Relaxed structures: Fm-3m Al(111) on Fm-3m Mg2Ge(110)

16 cells of Al(111) on 4 of Mg2Ge(110), with [21-3] along [1-1-2]; the film is strained by +4.7% and −0.9% in the plane and −1.2% along its normal. The learned potential PET-MAD placed the film on the substrate, for up to three pairs of terminations. DFT then relaxed up to 6 Å on each side of the interface, with the rest of the substrate held and the rest of the film rigid, and the same atoms of each slab alone.

The interface (Al96Ge40Mg80), relaxed in r2SCAN+rVV10:
216
Lattice="4.4848 6.3425 0 -13.4545 6.3425 0 0 0 48" pbc="T T F"
Ge -6.726 3.172 6.981
Ge -2.241 3.172 6.981
Ge 2.243 3.172 6.981
Ge -6.726 9.514 6.981
Mg 0.001 1.714 7.074
Mg -8.969 4.628 7.077
Mg -4.484 4.628 7.077
Mg 0.001 4.628 7.077
Mg -8.969 8.056 7.074
Mg -4.484 8.056 7.074
Mg 0.001 8.056 7.074
Mg -8.969 10.97 7.077
Ge 0 0 9.197
Mg -2.242 1.612 9.228
Mg -6.726 4.731 9.227
Mg -2.241 4.731 9.227
Mg 2.244 4.731 9.227
Ge -8.97 6.343 9.197
Ge -4.485 6.343 9.197
Ge 0 6.343 9.197
Mg -11.212 7.954 9.228
Mg -6.727 7.954 9.228
Mg -2.242 7.954 9.228
Mg -6.726 11.074 9.227
Mg 0 1.586 11.495
Ge -6.727 3.171 11.495
Ge -2.242 3.171 11.495
Ge 2.242 3.171 11.495
Mg -8.97 4.757 11.495
Mg -4.485 4.757 11.495
Mg 0 4.757 11.495
Mg -8.97 7.928 11.495
Mg -4.485 7.928 11.495
Mg 0 7.928 11.495
Ge -6.727 9.514 11.495
Mg -8.97 11.099 11.495
Ge 0 0 13.737
Mg -2.242 1.586 13.737
Mg -6.727 4.757 13.737
Mg -2.242 4.757 13.737
Mg 2.242 4.757 13.737
Ge -8.97 6.342 13.737
Ge -4.485 6.343 13.737
Ge 0 6.342 13.737
Mg -11.212 7.928 13.737
Mg -6.727 7.928 13.737
Mg -2.242 7.928 13.737
Mg -6.727 11.099 13.737
Mg 0 1.586 15.979
Ge -6.727 3.171 15.979
Ge -2.242 3.171 15.979
Ge 2.242 3.171 15.979
Mg -8.97 4.757 15.979
Mg -4.485 4.757 15.979
Mg 0 4.757 15.979
Mg -8.97 7.928 15.979
Mg -4.485 7.928 15.979
Mg 0 7.928 15.979
Ge -6.727 9.514 15.979
Mg -8.97 11.099 15.979
Ge 0 0 18.222
Mg -2.242 1.586 18.222
Mg -6.727 4.757 18.222
Mg -2.242 4.757 18.222
Mg 2.242 4.757 18.222
Ge -8.97 6.342 18.222
Ge -4.485 6.343 18.222
Ge 0 6.342 18.222
Mg -11.212 7.928 18.222
Mg -6.727 7.928 18.222
Mg -2.242 7.928 18.222
Mg -6.727 11.099 18.222
Mg 0 1.586 20.464
Ge -6.727 3.171 20.464
Ge -2.242 3.171 20.464
Ge 2.242 3.171 20.464
Mg -8.97 4.757 20.464
Mg -4.485 4.757 20.464
Mg 0 4.757 20.464
Mg -8.97 7.928 20.464
Mg -4.485 7.928 20.464
Mg 0 7.928 20.464
Ge -6.727 9.514 20.464
Mg -8.97 11.099 20.464
Mg -2.244 1.592 22.699
Mg 2.235 4.749 22.707
Mg -6.709 4.76 22.698
Mg -2.24 4.768 22.708
Ge -8.965 6.332 22.684
Ge 0.01 6.338 22.72
Ge 4.475 6.344 22.714
Ge -4.478 6.356 22.717
Mg -11.217 7.917 22.699
Mg -6.721 7.926 22.698
Mg -2.228 7.926 22.71
Mg -6.734 11.103 22.697
Ge -6.692 3.159 24.941
Mg -8.963 4.717 24.898
Mg -8.972 7.921 24.895
Ge -6.736 9.521 24.923
Mg -0.024 1.587 24.957
Ge -2.246 3.206 24.956
Mg 0.023 4.745 24.979
Mg -4.492 4.787 24.963
Mg 0.035 7.927 24.959
Mg -4.474 7.959 24.973
Ge -11.214 9.487 24.952
Mg -8.974 11.096 24.95
Ge -8.973 6.265 27.055
Mg -2.202 1.736 27.233
Mg 2.291 4.6 27.238
Mg -6.716 4.757 27.153
Mg -2.27 4.83 27.189
Mg -11.178 7.805 27.164
Mg -2.122 7.944 27.181
Mg -6.89 7.983 27.173
Mg -6.727 11.033 27.22
Ge 0.119 6.293 27.303
Ge 4.443 6.339 27.263
Ge -4.52 6.477 27.25
Al -0.001 1.628 29.518
Al -8.672 6.844 29.544
Al -4.871 2.829 29.605
Al -3.941 5.53 29.613
Al -1.201 6.359 29.639
Al -7.79 9.561 29.606
Al -2.042 3.472 29.655
Al 0.736 4.348 29.688
Al 3.687 5.251 29.68
Al -10.634 8.892 29.681
Al -5.061 10.374 29.67
Al -11.46 6.063 29.783
Al 1.549 7.099 29.762
Al -5.836 7.534 29.755
Al -3.109 8.428 29.77
Al -6.759 4.812 29.907
Al -0.812 4.785 31.95
Al -13.11 6.417 31.932
Al -1.628 2.005 31.967
Al 1.196 2.81 31.953
Al -6.404 3.183 32.005
Al -3.593 3.963 31.951
Al -8.399 5.219 31.987
Al 2.006 5.581 31.993
Al -5.532 5.996 32.012
Al -2.779 6.742 31.965
Al -10.284 7.211 31.976
Al 0.005 7.546 31.951
Al -7.527 7.975 31.96
Al -4.737 8.762 32.024
Al -9.473 9.976 31.981
Al -6.688 10.727 31.974
Al -3.25 2.393 34.283
Al -0.447 3.185 34.283
Al 2.356 3.978 34.283
Al -5.212 4.375 34.283
Al -2.409 5.167 34.283
Al -9.978 5.564 34.283
Al 0.394 5.96 34.283
Al -7.175 6.357 34.283
Al 3.197 6.753 34.283
Al -4.372 7.149 34.283
Al -11.94 7.546 34.283
Al -1.568 7.942 34.283
Al -9.137 8.339 34.283
Al -6.334 9.131 34.283
Al -3.531 9.924 34.283
Al -8.296 11.114 34.283
Al -0.074 1.6 36.552
Al -4.839 2.789 36.552
Al -2.036 3.582 36.552
Al 0.767 4.375 36.552
Al -6.801 4.771 36.552
Al 3.57 5.167 36.552
Al -3.998 5.564 36.552
Al -11.566 5.96 36.552
Al -1.195 6.357 36.552
Al -8.763 6.753 36.552
Al 1.608 7.149 36.552
Al -5.96 7.546 36.552
Al -3.157 8.339 36.552
Al -10.725 8.735 36.552
Al -7.922 9.528 36.552
Al -5.119 10.321 36.552
Al -1.683 1.968 38.813
Al 1.12 2.76 38.813
Al -6.448 3.157 38.813
Al -3.645 3.95 38.813
Al -0.842 4.742 38.813
Al -8.41 5.139 38.813
Al 1.961 5.535 38.813
Al -5.607 5.932 38.813
Al -13.175 6.328 38.813
Al -2.804 6.724 38.813
Al -10.373 7.121 38.813
Al -0.001 7.517 38.813
Al -7.569 7.914 38.813
Al -4.766 8.706 38.813
Al -9.532 9.896 38.813
Al -6.729 10.688 38.813
Al -3.283 2.356 41.108
Al -0.48 3.149 41.108
Al 2.323 3.942 41.108
Al -5.245 4.338 41.108
Al -2.442 5.131 41.108
Al -10.01 5.527 41.108
Al 0.361 5.924 41.108
Al -7.207 6.32 41.108
Al 3.164 6.717 41.108
Al -4.404 7.113 41.108
Al -11.972 7.509 41.108
Al -1.601 7.906 41.108
Al -9.169 8.302 41.108
Al -6.366 9.095 41.108
Al -3.563 9.888 41.108
Al -8.328 11.077 41.108

The strained slab of Fm-3m Al(111) alone (Al96), relaxed in r2SCAN+rVV10:
96
Lattice="4.4848 6.3425 0 -13.4545 6.3425 0 0 0 25.6" pbc="T T F"
Al -0.005 1.642 7.065
Al -4.771 2.831 7.065
Al -1.968 3.624 7.065
Al 0.835 4.417 7.065
Al -6.733 4.813 7.065
Al 3.638 5.209 7.065
Al -3.93 5.606 7.065
Al -11.498 6.002 7.065
Al -1.127 6.399 7.065
Al -8.695 6.795 7.065
Al 1.676 7.191 7.065
Al -5.892 7.588 7.065
Al -3.089 8.381 7.065
Al -10.657 8.777 7.065
Al -7.854 9.57 7.065
Al -5.051 10.363 7.065
Al -1.626 2.015 9.354
Al 1.177 2.808 9.354
Al -6.391 3.204 9.354
Al -3.588 3.997 9.354
Al -0.785 4.79 9.354
Al -8.353 5.186 9.354
Al 2.018 5.583 9.354
Al -5.55 5.979 9.354
Al -13.118 6.376 9.354
Al -2.747 6.772 9.354
Al -10.315 7.168 9.354
Al 0.056 7.565 9.354
Al -7.512 7.961 9.354
Al -4.709 8.754 9.354
Al -9.475 9.943 9.354
Al -6.672 10.736 9.354
Al -3.24 2.39 11.665
Al -0.437 3.183 11.665
Al 2.366 3.976 11.665
Al -5.202 4.372 11.665
Al -2.399 5.165 11.665
Al -9.967 5.561 11.665
Al 0.404 5.958 11.665
Al -7.164 6.354 11.665
Al 3.207 6.751 11.665
Al -4.361 7.147 11.665
Al -11.929 7.543 11.665
Al -1.558 7.94 11.665
Al -9.126 8.336 11.665
Al -6.323 9.129 11.665
Al -3.52 9.922 11.665
Al -8.286 11.111 11.665
Al -0.063 1.597 13.934
Al -4.828 2.787 13.934
Al -2.025 3.579 13.934
Al 0.778 4.372 13.934
Al -6.79 4.769 13.934
Al 3.581 5.165 13.934
Al -3.987 5.561 13.934
Al -11.556 5.958 13.934
Al -1.185 6.354 13.934
Al -8.753 6.751 13.934
Al 1.619 7.147 13.934
Al -5.95 7.543 13.934
Al -3.147 8.336 13.934
Al -10.715 8.733 13.934
Al -7.912 9.526 13.934
Al -5.109 10.318 13.934
Al -1.673 1.965 16.195
Al 1.13 2.758 16.195
Al -6.438 3.155 16.195
Al -3.635 3.947 16.195
Al -0.832 4.74 16.195
Al -8.4 5.136 16.195
Al 1.971 5.533 16.195
Al -5.597 5.929 16.195
Al -13.165 6.326 16.195
Al -2.794 6.722 16.195
Al -10.362 7.118 16.195
Al 0.009 7.515 16.195
Al -7.559 7.911 16.195
Al -4.756 8.704 16.195
Al -9.521 9.893 16.195
Al -6.718 10.686 16.195
Al -3.273 2.354 18.49
Al -0.47 3.147 18.49
Al 2.333 3.939 18.49
Al -5.235 4.336 18.49
Al -2.432 5.129 18.49
Al -10 5.525 18.49
Al 0.371 5.921 18.49
Al -7.197 6.318 18.49
Al 3.174 6.714 18.49
Al -4.394 7.111 18.49
Al -11.962 7.507 18.49
Al -1.591 7.904 18.49
Al -9.159 8.3 18.49
Al -6.356 9.093 18.49
Al -3.553 9.886 18.49
Al -8.318 11.075 18.49
